Relaxed structures from a DFT study of Cl at the coincidence interface of Cu(111) with Ru(0001)

They can include metastable forms and reference structures, such as a clean host or a free molecule. Learned potentials proposed many of the starting structures, and made any amorphous part.

A periodic cell (ClCu90Ru48), relaxed in r2SCAN with the first 25 atoms held:
139
Lattice="8.8487 2.1895 0 -6.3205 6.5684 0 0 0 23.3596" pbc="T T T"
Ru 1.865 1.82 19.224
Ru -0.64 2.51 19.224
Ru 6.286 2.876 19.211
Ru 3.736 3.631 19.201
Ru 1.248 4.398 19.211
Ru -1.245 5.075 19.206
Ru 5.706 5.415 19.201
Ru -3.764 5.81 19.211
Ru 3.176 6.228 19.201
Ru -6.305 6.564 19.224
Ru 0.625 6.946 19.206
Ru -1.931 7.631 19.206
Cu 0.414 1.442 21.442
Cu 3.009 1.428 21.478
Cu 5.542 1.465 21.459
Cu 1.751 3.516 21.503
Cu -0.872 3.696 21.478
Cu 6.797 3.752 21.503
Cu 0.398 5.747 21.459
Cu -4.779 5.815 21.503
Cu -2.171 5.871 21.459
Cu 1.633 7.959 21.478
Cu 4.341 3.645 21.597
Cu -3.459 3.742 21.597
Cu 2.886 5.696 21.597
Cu 1.687 0.74 0.169
Cu -2.118 2.925 0.216
Cu 0.397 2.898 0.168
Cu 2.968 2.905 0.217
Cu 5.529 2.896 0.227
Cu 8.021 2.892 0.169
Cu -3.392 5.148 0.227
Cu -0.875 5.104 0.184
Cu 1.647 5.054 0.227
Cu -2.088 7.306 0.185
Cu 0.426 7.256 0.185
Cu 2.935 7.267 0.217
Cu 4.211 5.096 0.278
Cu -0.844 2.165 2.245
Cu 1.678 2.189 2.246
Cu -5.883 6.561 2.245
Cu -0.84 6.557 2.246
Cu 4.228 2.186 2.263
Cu 6.765 2.162 2.254
Cu -2.117 4.373 2.262
Cu 0.399 4.358 2.255
Cu 2.941 4.366 2.287
Cu 5.487 4.359 2.285
Cu 1.69 6.544 2.262
Cu -3.365 6.584 2.255
Cu 4.22 6.567 2.286
Cu 0.431 1.452 4.317
Cu 2.945 1.473 4.299
Cu 5.492 1.454 4.305
Cu -3.362 3.632 4.333
Cu -0.843 3.619 4.301
Cu 1.681 3.646 4.324
Cu 4.217 3.646 4.334
Cu 6.755 3.627 4.323
Cu -4.614 5.841 4.321
Cu -2.101 5.832 4.304
Cu 0.433 5.828 4.306
Cu 2.966 5.835 4.335
Cu 1.722 8.023 4.3
Cu -0.827 5.047 6.304
Cu -2.141 7.323 6.304
Cu 0.488 7.324 6.307
Cu 1.696 0.734 6.387
Cu -2.094 2.891 6.388
Cu 0.432 2.906 6.392
Cu 2.945 2.93 6.386
Cu 5.484 2.922 6.381
Cu 8.032 2.916 6.391
Cu -3.358 5.091 6.377
Cu 1.712 5.109 6.382
Cu 4.229 5.104 6.401
Cu 2.987 7.303 6.389
Cu 4.143 2.266 8.447
Cu 6.785 2.26 8.449
Cu -3.425 6.549 8.444
Cl -0.83 6.55 8.354
Cu -0.811 2.18 8.493
Cu 1.691 2.182 8.488
Cu -2.11 4.258 8.451
Cu 0.49 4.323 8.454
Cu 5.465 4.346 8.479
Cu 2.953 4.421 8.48
Cu -5.877 6.581 8.489
Cu 1.815 6.61 8.454
Cu 4.275 6.553 8.478
Cu 2.901 1.345 10.533
Cu 5.367 1.509 10.488
Cu -0.691 3.647 10.549
Cu -2.026 5.718 10.49
Cu 0.552 5.952 10.51
Cu 1.651 8.151 10.544
Cu 0.442 1.458 10.6
Cu -3.295 3.597 10.584
Cu 4.148 3.639 10.58
Cu 1.743 3.692 10.562
Cu 6.696 3.67 10.559
Cu -4.581 5.774 10.558
Cu 3.003 5.911 10.588
Ru 1.467 0.363 12.817
Ru 3.395 2.191 12.832
Ru 0.824 2.88 12.818
Ru 7.817 3.249 12.816
Ru -1.721 3.631 12.834
Ru 5.294 4.003 12.834
Ru 2.736 4.69 12.835
Ru 4.605 6.557 12.835
Ru 2.109 7.235 12.833
Ru 0.178 5.405 12.855
Ru -2.346 6.218 12.853
Ru -0.377 7.996 12.854
Ru 1.893 1.807 14.941
Ru -0.642 2.529 14.941
Ru 6.318 2.9 14.942
Ru 1.263 4.351 14.946
Ru -1.28 5.083 14.931
Ru -3.804 5.814 14.947
Ru 0.634 6.903 14.931
Ru -1.899 7.649 14.928
Ru 2.528 8.73 14.943
Ru 3.789 3.634 14.96
Ru 5.674 5.447 14.961
Ru 3.162 6.175 14.964
Ru 3.363 2.167 17.1
Ru 0.833 2.903 17.1
Ru 7.787 3.257 17.1
Ru -1.689 3.626 17.099
Ru 5.257 3.984 17.12
Ru 2.727 4.731 17.12
Ru 0.2 5.458 17.08
Ru -2.316 6.186 17.081
Ru 4.639 6.548 17.121
Ru -4.845 6.915 17.101
Ru 2.1 7.28 17.099
Ru -0.43 8 17.082

A periodic cell (ClCu91Ru48), relaxed in r2SCAN with the first 25 atoms held:
140
Lattice="8.8487 2.1895 0 -6.3205 6.5684 0 0 0 23.3596" pbc="T T T"
Ru 1.865 1.82 19.224
Ru -0.64 2.51 19.224
Ru 6.286 2.876 19.211
Ru 3.736 3.631 19.201
Ru 1.248 4.398 19.211
Ru -1.245 5.075 19.206
Ru 5.706 5.415 19.201
Ru -3.764 5.81 19.211
Ru 3.176 6.228 19.201
Ru -6.305 6.564 19.224
Ru 0.625 6.946 19.206
Ru -1.931 7.631 19.206
Cu 0.414 1.442 21.442
Cu 3.009 1.428 21.478
Cu 5.542 1.465 21.459
Cu 1.751 3.516 21.503
Cu -0.872 3.696 21.478
Cu 6.797 3.752 21.503
Cu 0.398 5.747 21.459
Cu -4.779 5.815 21.503
Cu -2.171 5.871 21.459
Cu 1.633 7.959 21.478
Cu 4.341 3.645 21.597
Cu -3.459 3.742 21.597
Cu 2.886 5.696 21.597
Cu 1.665 0.737 0.155
Cu -2.136 2.926 0.2
Cu 0.377 2.898 0.154
Cu 2.952 2.9 0.199
Cu 5.513 2.89 0.219
Cu 8.002 2.888 0.16
Cu -3.416 5.146 0.21
Cu -0.896 5.104 0.172
Cu 1.628 5.053 0.216
Cu -2.106 7.3 0.175
Cu 0.405 7.252 0.18
Cu 2.911 7.263 0.204
Cu 4.195 5.09 0.258
Cu -0.881 2.165 2.217
Cu 1.643 2.185 2.21
Cu 4.195 2.176 2.235
Cu 6.733 2.155 2.246
Cu -2.162 4.374 2.234
Cu 0.36 4.359 2.228
Cu -5.925 6.55 2.224
Cu -3.408 6.575 2.225
Cu -0.878 6.55 2.236
Cu 2.913 4.358 2.253
Cu 5.461 4.354 2.256
Cu 1.651 6.539 2.255
Cu 4.177 6.55 2.254
Cu 0.378 1.444 4.255
Cu 5.441 1.44 4.287
Cu 2.903 1.454 4.252
Cu -3.421 3.622 4.296
Cu -0.918 3.645 4.256
Cu 1.627 3.644 4.258
Cu 4.185 3.634 4.278
Cu 6.719 3.624 4.294
Cu -4.681 5.8 4.267
Cu -2.169 5.829 4.279
Cu 0.368 5.822 4.297
Cu 2.901 5.81 4.31
Cu 1.656 8.004 4.305
Cu 1.647 0.645 6.249
Cu 0.301 2.954 6.247
Cu -2.17 2.889 6.344
Cu 2.897 2.934 6.265
Cu 5.453 2.912 6.326
Cu -3.425 5.067 6.345
Cu -0.923 5.119 6.335
Cu -2.176 7.282 6.314
Cu 7.989 2.9 6.352
Cu 1.605 5.098 6.356
Cu 4.171 5.085 6.359
Cu 0.377 7.288 6.354
Cu 2.901 7.257 6.369
Cu 1.486 2.106 8.053
Cu 4.166 2.187 8.263
Cu -0.918 2.141 8.414
Cu 6.706 2.191 8.395
Cu -2.157 4.305 8.38
Cu 0.303 4.444 8.422
Cu 2.878 4.48 8.365
Cu -5.93 6.526 8.431
Cu -3.406 6.497 8.413
Cu -0.93 6.61 8.4
Cu 5.402 4.342 8.455
Cu 4.184 6.543 8.451
Cu 1.627 6.591 8.45
Cl 2.406 2.68 9.924
Cu 5.354 1.779 10.375
Cu -1.871 5.549 10.447
Cu -0.824 3.478 10.465
Cu -3.349 3.672 10.542
Cu -4.664 5.767 10.521
Cu 0.334 6.401 10.533
Cu 1.663 8.29 10.529
Cu 0.462 1.446 10.594
Cu 6.664 3.743 10.556
Cu 4.148 3.921 10.645
Cu 2.9 6.049 10.584
Cu 3.223 0.869 10.793
Cu 1.299 4.35 10.798
Ru -1.021 1.074 12.812
Ru -1.717 3.644 12.822
Ru 4.608 6.562 12.835
Ru -4.837 6.935 12.834
Ru 2.11 7.263 12.829
Ru -0.393 7.995 12.804
Ru 3.397 2.203 12.903
Ru 0.829 2.882 12.863
Ru 5.302 4.004 12.857
Ru 2.766 4.716 12.885
Ru 0.191 5.421 12.858
Ru -2.323 6.197 12.87
Ru -0.632 2.533 14.945
Ru 6.327 2.892 14.935
Ru -3.791 5.816 14.947
Ru 0.638 6.912 14.932
Ru -1.885 7.65 14.936
Ru 1.897 1.809 14.965
Ru 3.801 3.642 14.991
Ru 1.27 4.357 14.97
Ru -1.262 5.079 14.953
Ru 5.689 5.457 14.959
Ru 3.168 6.186 14.973
Ru 2.53 8.734 14.951
Ru 3.369 2.166 17.112
Ru 0.836 2.904 17.113
Ru 7.79 3.26 17.099
Ru -1.685 3.626 17.107
Ru 5.267 3.986 17.122
Ru 2.733 4.734 17.128
Ru 0.206 5.464 17.09
Ru -2.311 6.184 17.084
Ru 4.643 6.55 17.121
Ru -4.842 6.914 17.107
Ru 2.103 7.283 17.105
Ru -0.423 8.002 17.085

A slab (ClCu91Ru48), relaxed in r2SCAN with the first 25 atoms held:
140
Lattice="8.8487 2.1895 0 -6.3205 6.5684 0 0 0 34.05" pbc="T T F"
Ru 1.866 1.82 12.896
Ru -0.639 2.51 12.896
Ru 6.286 2.876 12.884
Ru 3.737 3.631 12.874
Ru 1.248 4.398 12.884
Ru -1.245 5.075 12.879
Ru 5.706 5.415 12.874
Ru -3.764 5.81 12.884
Ru 3.176 6.228 12.874
Ru -6.305 6.564 12.896
Ru 0.625 6.947 12.879
Ru -1.93 7.631 12.879
Cu 0.414 1.442 15.114
Cu 5.542 1.466 15.132
Cu 0.399 5.747 15.132
Cu -2.17 5.871 15.132
Cu 3.009 1.429 15.15
Cu 1.751 3.516 15.176
Cu -0.872 3.696 15.15
Cu 6.798 3.752 15.176
Cu -4.779 5.815 15.176
Cu 1.633 7.959 15.15
Cu 4.342 3.646 15.269
Cu -3.458 3.742 15.269
Cu 2.887 5.697 15.269
Cl 1.049 8.379 4.541
Ru 3.352 2.18 6.516
Ru 0.838 2.902 6.517
Ru 7.79 3.282 6.486
Ru -1.704 3.634 6.516
Ru 5.234 4.018 6.519
Ru 2.726 4.718 6.519
Ru 0.191 5.423 6.514
Ru -2.331 6.177 6.513
Ru 4.634 6.551 6.519
Ru -4.824 6.925 6.519
Ru 2.111 7.267 6.485
Ru -0.449 8.004 6.486
Ru 1.886 1.808 8.612
Ru -0.641 2.539 8.614
Ru 6.307 2.904 8.607
Ru 3.781 3.633 8.605
Ru 1.256 4.36 8.607
Ru -1.274 5.087 8.599
Ru 5.678 5.453 8.606
Ru -3.802 5.819 8.606
Ru 3.155 6.183 8.607
Ru 0.625 6.913 8.599
Ru -1.912 7.645 8.6
Ru 2.525 8.741 8.611
Ru -0.435 8.004 10.749
Ru 3.363 2.171 10.781
Ru 0.832 2.906 10.787
Ru 7.786 3.264 10.777
Ru -1.691 3.629 10.782
Ru 5.256 3.989 10.786
Ru 2.728 4.735 10.794
Ru 0.202 5.463 10.751
Ru -2.317 6.185 10.759
Ru 4.635 6.55 10.794
Ru -4.849 6.915 10.777
Ru 2.102 7.282 10.771
Cu 1.681 0.731 17.212
Cu 0.392 2.891 17.212
Cu 8.015 2.884 17.212
Cu -0.879 5.096 17.229
Cu 0.42 7.25 17.228
Cu -2.094 7.297 17.228
Cu -2.122 2.917 17.258
Cu 2.961 2.895 17.257
Cu 5.521 2.889 17.27
Cu 1.644 5.048 17.269
Cu -3.395 5.137 17.271
Cu 4.206 5.088 17.314
Cu 2.929 7.261 17.256
Cu -0.856 2.157 19.298
Cu 1.669 2.173 19.299
Cu 4.213 2.17 19.315
Cu 6.75 2.152 19.309
Cu 0.391 4.347 19.308
Cu -2.126 4.361 19.316
Cu 2.933 4.352 19.331
Cu 5.474 4.35 19.332
Cu -5.899 6.546 19.297
Cu -0.853 6.545 19.303
Cu 1.676 6.534 19.313
Cu -3.378 6.567 19.309
Cu 4.204 6.553 19.331
Cu 0.408 1.43 21.367
Cu 2.936 1.437 21.374
Cu 5.468 1.431 21.374
Cu -3.384 3.62 21.385
Cu -0.861 3.616 21.374
Cu 1.666 3.619 21.377
Cu 4.2 3.621 21.385
Cu 6.732 3.615 21.378
Cu -4.645 5.815 21.378
Cu -2.121 5.813 21.374
Cu 0.406 5.808 21.373
Cu 2.937 5.81 21.385
Cu 1.68 7.996 21.373
Cu 1.67 0.702 23.439
Cu -2.122 2.888 23.442
Cu 0.404 2.889 23.438
Cu 2.932 2.891 23.442
Cu 5.463 2.889 23.442
Cu 7.992 2.889 23.438
Cu -3.386 5.08 23.441
Cu -0.86 5.078 23.437
Cu 1.668 5.079 23.441
Cu 4.198 5.08 23.446
Cu -2.123 7.27 23.438
Cu 0.406 7.269 23.437
Cu 2.935 7.27 23.442
Cu -0.861 2.152 25.496
Cu 1.667 2.153 25.497
Cu 4.195 2.153 25.497
Cu 6.724 2.153 25.496
Cu -2.126 4.342 25.497
Cu 0.403 4.342 25.495
Cu 2.931 4.342 25.499
Cu 5.46 4.342 25.499
Cu -5.917 6.533 25.497
Cu -3.389 6.533 25.496
Cu -0.861 6.531 25.493
Cu 1.667 6.532 25.496
Cu 4.195 6.533 25.5
Cu 0.403 1.42 27.537
Cu 2.931 1.421 27.538
Cu 5.46 1.42 27.536
Cu -3.389 3.61 27.539
Cu -0.861 3.609 27.537
Cu 1.667 3.61 27.538
Cu 4.196 3.61 27.54
Cu 6.724 3.609 27.538
Cu -4.653 5.8 27.538
Cu -2.125 5.799 27.536
Cu 0.403 5.799 27.536
Cu 2.931 5.799 27.538
Cu 1.667 7.989 27.537

A slab (ClCu91Ru48), relaxed in r2SCAN with the first 25 atoms held:
140
Lattice="8.8487 2.1895 0 -6.3205 6.5684 0 0 0 34.05" pbc="T T F"
Ru 1.866 1.82 12.896
Ru -0.639 2.51 12.896
Ru 6.286 2.876 12.884
Ru 3.737 3.631 12.874
Ru 1.248 4.398 12.884
Ru -1.245 5.075 12.879
Ru 5.706 5.415 12.874
Ru -3.764 5.81 12.884
Ru 3.176 6.228 12.874
Ru -6.305 6.564 12.896
Ru 0.625 6.947 12.879
Ru -1.93 7.631 12.879
Cu 0.414 1.442 15.114
Cu 5.542 1.466 15.132
Cu 0.399 5.747 15.132
Cu -2.17 5.871 15.132
Cu 3.009 1.429 15.15
Cu 1.751 3.516 15.176
Cu -0.872 3.696 15.15
Cu 6.798 3.752 15.176
Cu -4.779 5.815 15.176
Cu 1.633 7.959 15.15
Cu 4.342 3.646 15.269
Cu -3.458 3.742 15.269
Cu 2.887 5.697 15.269
Ru 3.357 2.175 6.508
Ru 0.828 2.901 6.509
Ru 7.786 3.264 6.509
Ru -1.698 3.628 6.509
Ru 5.255 3.996 6.511
Ru 2.728 4.727 6.511
Ru 0.2 5.455 6.505
Ru -2.329 6.187 6.506
Ru 4.625 6.55 6.511
Ru -4.855 6.919 6.509
Ru 2.1 7.281 6.508
Ru -0.432 8.01 6.506
Ru 1.885 1.808 8.613
Ru -0.642 2.535 8.613
Ru 6.31 2.903 8.607
Ru 3.781 3.633 8.606
Ru 1.256 4.362 8.607
Ru -1.274 5.089 8.6
Ru 5.678 5.454 8.605
Ru -3.802 5.819 8.607
Ru 3.153 6.187 8.605
Ru 0.625 6.917 8.599
Ru -1.908 7.647 8.6
Ru 2.52 8.741 8.613
Ru 3.361 2.171 10.775
Ru 0.833 2.907 10.78
Ru 7.785 3.262 10.781
Ru -1.691 3.63 10.776
Ru 5.255 3.99 10.788
Ru 2.728 4.735 10.787
Ru 0.201 5.463 10.753
Ru -2.318 6.186 10.753
Ru 4.636 6.55 10.788
Ru -4.847 6.915 10.78
Ru 2.1 7.283 10.775
Ru -0.432 8.005 10.754
Cu 1.68 0.728 17.214
Cu 0.391 2.889 17.215
Cu 8.014 2.882 17.212
Cu -0.88 5.095 17.228
Cu 0.418 7.248 17.23
Cu -2.095 7.295 17.23
Cu -2.124 2.915 17.26
Cu 2.96 2.893 17.258
Cu 5.519 2.886 17.272
Cu 1.642 5.047 17.271
Cu -3.398 5.135 17.273
Cu 4.204 5.086 17.314
Cu 2.928 7.26 17.258
Cu 6.749 2.147 19.312
Cu -0.858 2.152 19.299
Cu 1.666 2.168 19.299
Cu 4.209 2.166 19.316
Cu 0.388 4.345 19.313
Cu 2.929 4.348 19.334
Cu 5.471 4.345 19.333
Cu -2.128 4.356 19.316
Cu -5.903 6.542 19.3
Cu -0.854 6.539 19.305
Cu 1.673 6.53 19.316
Cu 4.199 6.546 19.336
Cu -3.381 6.562 19.311
Cu 0.404 1.422 21.37
Cu 2.931 1.431 21.376
Cu 5.464 1.424 21.373
Cu -3.388 3.613 21.386
Cu -0.867 3.609 21.375
Cu 1.66 3.613 21.378
Cu 4.195 3.614 21.388
Cu 6.727 3.609 21.378
Cu -4.65 5.807 21.378
Cu -2.125 5.807 21.375
Cu 0.403 5.805 21.384
Cu 2.929 5.802 21.395
Cu 1.677 7.988 21.383
Cu 1.662 0.692 23.437
Cu -2.128 2.879 23.448
Cu 0.394 2.878 23.44
Cu 2.925 2.884 23.441
Cu 5.457 2.884 23.444
Cu 7.984 2.883 23.441
Cu -3.388 5.068 23.444
Cu -0.867 5.066 23.439
Cu 4.195 5.07 23.449
Cu -2.127 7.26 23.437
Cu 0.4 7.271 23.45
Cu 1.653 5.064 23.453
Cu 2.939 7.255 23.454
Cu -0.875 2.147 25.52
Cu 1.659 2.146 25.488
Cu 4.191 2.141 25.488
Cu 6.717 2.164 25.525
Cu -2.133 4.323 25.52
Cu 0.376 4.321 25.526
Cu 2.926 4.336 25.489
Cu 5.46 4.336 25.523
Cu -5.929 6.522 25.487
Cu -3.399 6.521 25.488
Cu -0.866 6.518 25.484
Cu 1.66 6.522 25.483
Cu 4.207 6.511 25.529
Cu 0.429 1.392 27.513
Cu 2.924 1.409 27.536
Cu 5.446 1.399 27.533
Cu 1.671 3.599 27.534
Cu 4.156 3.578 27.514
Cu -4.667 5.799 27.536
Cu -2.134 5.826 27.512
Cu 0.402 5.805 27.531
Cu 2.906 5.787 27.533
Cu 1.671 7.964 27.533
Cu 6.718 3.544 27.596
Cu -3.444 3.625 27.601
Cu -0.823 3.627 27.6
Cl -2.134 2.862 29.414

A slab (ClCu91Ru48), relaxed in r2SCAN with the first 25 atoms held:
140
Lattice="8.8487 2.1895 0 -6.3205 6.5684 0 0 0 34.05" pbc="T T F"
Ru 1.866 1.82 12.896
Ru -0.639 2.51 12.896
Ru 6.286 2.876 12.884
Ru 3.737 3.631 12.874
Ru 1.248 4.398 12.884
Ru -1.245 5.075 12.879
Ru 5.706 5.415 12.874
Ru -3.764 5.81 12.884
Ru 3.176 6.228 12.874
Ru -6.305 6.564 12.896
Ru 0.625 6.947 12.879
Ru -1.93 7.631 12.879
Cu 0.414 1.442 15.114
Cu 5.542 1.466 15.132
Cu 0.399 5.747 15.132
Cu -2.17 5.871 15.132
Cu 3.009 1.429 15.15
Cu 1.751 3.516 15.176
Cu -0.872 3.696 15.15
Cu 6.798 3.752 15.176
Cu -4.779 5.815 15.176
Cu 1.633 7.959 15.15
Cu 4.342 3.646 15.269
Cu -3.458 3.742 15.269
Cu 2.887 5.697 15.269
Cl 2.52 8.742 4.548
Ru 3.361 2.181 6.513
Ru 0.841 2.937 6.522
Ru 7.77 3.283 6.473
Ru -1.693 3.634 6.513
Ru 5.25 3.992 6.515
Ru 2.735 4.722 6.516
Ru 0.193 5.453 6.509
Ru -2.321 6.18 6.509
Ru 4.652 6.523 6.524
Ru -4.828 6.923 6.469
Ru 2.095 7.255 6.472
Ru -0.465 8.002 6.519
Ru 1.889 1.804 8.607
Ru -0.644 2.534 8.607
Ru 6.312 2.905 8.603
Ru 3.782 3.633 8.603
Ru 1.255 4.355 8.606
Ru -1.273 5.088 8.596
Ru 5.674 5.457 8.605
Ru -3.801 5.823 8.601
Ru 3.15 6.187 8.6
Ru 0.63 6.916 8.593
Ru -1.9 7.648 8.599
Ru 2.522 8.741 8.63
Ru 0.203 5.465 10.75
Ru -2.321 6.185 10.75
Ru 3.359 2.17 10.772
Ru 0.833 2.907 10.788
Ru 7.784 3.263 10.777
Ru -1.689 3.628 10.772
Ru 5.258 3.988 10.785
Ru 2.729 4.738 10.786
Ru 4.637 6.55 10.795
Ru -4.845 6.916 10.777
Ru 2.1 7.282 10.772
Ru -0.431 8.005 10.761
Cu 1.681 0.73 17.212
Cu 0.392 2.89 17.213
Cu 8.015 2.883 17.212
Cu -0.878 5.096 17.23
Cu 0.42 7.249 17.229
Cu -2.094 7.296 17.23
Cu -2.122 2.917 17.258
Cu 2.961 2.894 17.258
Cu 5.521 2.888 17.27
Cu 1.644 5.048 17.27
Cu -3.395 5.136 17.27
Cu 4.206 5.087 17.315
Cu 2.929 7.261 17.257
Cu -0.855 2.154 19.3
Cu 1.669 2.171 19.299
Cu 4.213 2.168 19.316
Cu 6.75 2.15 19.31
Cu 0.392 4.344 19.309
Cu 5.474 4.348 19.333
Cu -2.126 4.358 19.316
Cu 2.932 4.35 19.333
Cu -5.9 6.544 19.299
Cu -0.853 6.542 19.304
Cu 1.675 6.532 19.315
Cu -3.378 6.564 19.31
Cu 4.204 6.55 19.333
Cu 0.408 1.427 21.37
Cu 2.935 1.434 21.376
Cu 5.467 1.427 21.375
Cu -3.384 3.617 21.387
Cu -0.862 3.612 21.375
Cu 1.665 3.616 21.379
Cu 4.2 3.617 21.387
Cu 6.732 3.612 21.379
Cu -4.646 5.812 21.38
Cu -2.121 5.81 21.376
Cu 0.405 5.804 21.375
Cu 2.936 5.807 21.387
Cu 1.678 7.993 21.375
Cu 1.669 0.698 23.441
Cu -2.124 2.884 23.445
Cu 0.403 2.885 23.44
Cu 2.931 2.887 23.444
Cu 5.462 2.885 23.444
Cu 7.991 2.885 23.441
Cu -3.387 5.077 23.444
Cu -0.861 5.074 23.44
Cu 1.667 5.075 23.444
Cu 4.196 5.076 23.449
Cu -2.123 7.266 23.44
Cu 0.405 7.264 23.44
Cu 2.934 7.266 23.445
Cu -0.863 2.147 25.5
Cu 1.665 2.148 25.5
Cu 4.194 2.148 25.5
Cu 6.723 2.147 25.499
Cu -2.127 4.337 25.5
Cu 0.4 4.337 25.499
Cu 2.929 4.338 25.503
Cu 5.458 4.337 25.503
Cu -5.919 6.527 25.5
Cu -3.391 6.528 25.499
Cu -0.863 6.527 25.497
Cu 1.666 6.527 25.5
Cu 4.194 6.527 25.503
Cu 0.401 1.415 27.543
Cu 2.93 1.415 27.541
Cu 5.458 1.415 27.541
Cu -3.39 3.604 27.544
Cu -0.863 3.604 27.542
Cu 1.665 3.605 27.542
Cu 4.194 3.604 27.544
Cu 6.723 3.604 27.543
Cu -4.654 5.795 27.543
Cu -2.126 5.794 27.541
Cu 0.401 5.794 27.541
Cu 2.93 5.794 27.544
Cu 1.666 7.983 27.542

A slab (ClCu90Ru48), relaxed in r2SCAN with the first 25 atoms held:
139
Lattice="8.8487 2.1895 0 -6.3205 6.5684 0 0 0 34.05" pbc="T T F"
Ru 1.866 1.82 12.896
Ru -0.639 2.51 12.896
Ru 6.286 2.876 12.884
Ru 3.737 3.631 12.874
Ru 1.248 4.398 12.884
Ru -1.245 5.075 12.879
Ru 5.706 5.415 12.874
Ru -3.764 5.81 12.884
Ru 3.176 6.228 12.874
Ru -6.305 6.564 12.896
Ru 0.625 6.947 12.879
Ru -1.93 7.631 12.879
Cu 0.414 1.442 15.114
Cu 5.542 1.466 15.132
Cu 0.399 5.747 15.132
Cu -2.17 5.871 15.132
Cu 3.009 1.429 15.15
Cu 1.751 3.516 15.176
Cu -0.872 3.696 15.15
Cu 6.798 3.752 15.176
Cu -4.779 5.815 15.176
Cu 1.633 7.959 15.15
Cu 4.342 3.646 15.269
Cu -3.458 3.742 15.269
Cu 2.887 5.697 15.269
Ru 3.356 2.174 6.508
Ru 0.827 2.9 6.508
Ru 7.785 3.263 6.508
Ru -1.699 3.627 6.508
Ru 5.254 3.995 6.511
Ru 2.727 4.726 6.51
Ru 0.198 5.454 6.504
Ru -2.33 6.186 6.505
Ru 4.624 6.55 6.511
Ru -4.857 6.918 6.508
Ru 2.098 7.28 6.507
Ru -0.433 8.009 6.505
Ru 1.885 1.807 8.613
Ru -0.643 2.535 8.613
Ru 6.309 2.902 8.607
Ru 3.78 3.632 8.605
Ru 1.255 4.361 8.606
Ru -1.275 5.088 8.599
Ru 5.677 5.453 8.605
Ru -3.803 5.819 8.606
Ru 3.152 6.186 8.604
Ru 0.624 6.916 8.599
Ru -1.909 7.646 8.599
Ru 2.519 8.74 8.612
Ru 3.361 2.171 10.775
Ru 0.832 2.907 10.78
Ru 7.785 3.262 10.781
Ru -1.691 3.63 10.775
Ru 5.254 3.99 10.788
Ru 2.728 4.734 10.787
Ru 0.201 5.462 10.753
Ru -2.319 6.185 10.753
Ru 4.636 6.55 10.787
Ru -4.848 6.915 10.781
Ru 2.099 7.283 10.775
Ru -0.433 8.005 10.753
Cu 1.682 0.731 17.212
Cu 0.394 2.892 17.214
Cu 8.016 2.885 17.213
Cu -0.877 5.098 17.228
Cu -2.094 7.298 17.232
Cu 0.42 7.252 17.229
Cu -2.121 2.919 17.258
Cu 2.961 2.896 17.258
Cu 5.521 2.891 17.269
Cu 1.644 5.049 17.271
Cu -3.394 5.138 17.271
Cu 4.208 5.089 17.314
Cu 2.93 7.263 17.258
Cu -0.855 2.159 19.299
Cu 1.669 2.172 19.301
Cu 4.213 2.173 19.315
Cu 6.749 2.155 19.31
Cu 0.391 4.349 19.31
Cu -2.123 4.361 19.317
Cu 2.933 4.354 19.33
Cu 5.477 4.352 19.334
Cu -5.9 6.548 19.299
Cu -0.852 6.546 19.304
Cu 1.675 6.536 19.314
Cu -3.38 6.566 19.31
Cu 4.205 6.553 19.331
Cu 0.405 1.433 21.375
Cu 2.936 1.439 21.374
Cu 5.465 1.434 21.375
Cu -3.381 3.626 21.383
Cu -0.857 3.618 21.382
Cu 1.667 3.622 21.373
Cu 4.201 3.626 21.383
Cu 6.735 3.619 21.381
Cu -4.646 5.817 21.38
Cu -2.121 5.818 21.377
Cu 0.406 5.811 21.376
Cu 2.936 5.814 21.383
Cu 1.678 8.002 21.373
Cu 1.672 0.704 23.434
Cu -2.122 2.897 23.441
Cu 0.418 2.888 23.45
Cu 2.936 2.891 23.436
Cu 5.461 2.892 23.442
Cu -3.384 5.087 23.444
Cu -0.862 5.085 23.439
Cu 1.667 5.08 23.436
Cu 4.199 5.085 23.442
Cu -2.123 7.273 23.448
Cu 0.402 7.272 23.433
Cu 2.93 7.273 23.441
Cu 7.984 2.886 23.454
Cu 1.694 2.141 25.523
Cu 4.197 2.143 25.515
Cu 6.701 2.142 25.527
Cu -0.861 2.161 25.477
Cu 2.929 4.344 25.479
Cu 5.465 4.347 25.482
Cu -2.126 4.377 25.523
Cu 0.388 4.355 25.487
Cu -5.911 6.544 25.487
Cu -3.371 6.531 25.523
Cu -0.877 6.532 25.521
Cu 1.661 6.54 25.483
Cu 4.205 6.546 25.493
Cu 0.387 1.427 27.531
Cu -3.398 3.603 27.499
Cu -0.852 3.602 27.498
Cu 1.655 3.634 27.521
Cu 4.19 3.647 27.504
Cu 6.732 3.639 27.525
Cu -4.689 5.795 27.502
Cu 0.443 5.797 27.5
Cu 2.939 5.81 27.534
Cu 1.676 8 27.531
Cu 2.882 1.44 27.589
Cu 5.507 1.439 27.589
Cl -2.126 7.243 29.264
